Relaxed structures from a DFT study of the gas-phase abstraction TaF5 + SiH3 → TaF4 + SiH3F

They can include metastable forms and fragments. Learned potentials proposed many of the starting structures.

The products' complex (5 F, 3 H, 1 Si and 1 Ta atoms, doublet), relaxed in ωB97X-D3(BJ):
10
pbc="F F F"
Ta -1.511 -0.358 0.797
F -3.118 -0.728 1.684
F 0.262 -0.233 1.502
F -1.864 1.477 0.599
F -1.384 -2.051 -0.006
F -0.03 0.151 -0.991
Si 1.604 0.387 -0.889
H 1.997 0.688 -2.282
H 1.836 1.538 0.001
H 2.209 -0.87 -0.414

The reactants' complex (5 F, 3 H, 1 Si and 1 Ta atoms, doublet), relaxed in ωB97X-D3(BJ):
10
pbc="F F F"
Ta -0.42 0.967 -0.749
F 1.442 1.24 -0.742
F -0.991 2.298 -1.903
F -0.128 -0.473 -1.926
F -0.47 1.834 0.917
F -2.045 0.148 -0.277
Si 0.562 -1.294 1.013
H 1.857 -1.675 0.405
H 0.681 -0.715 2.371
H -0.489 -2.329 0.89
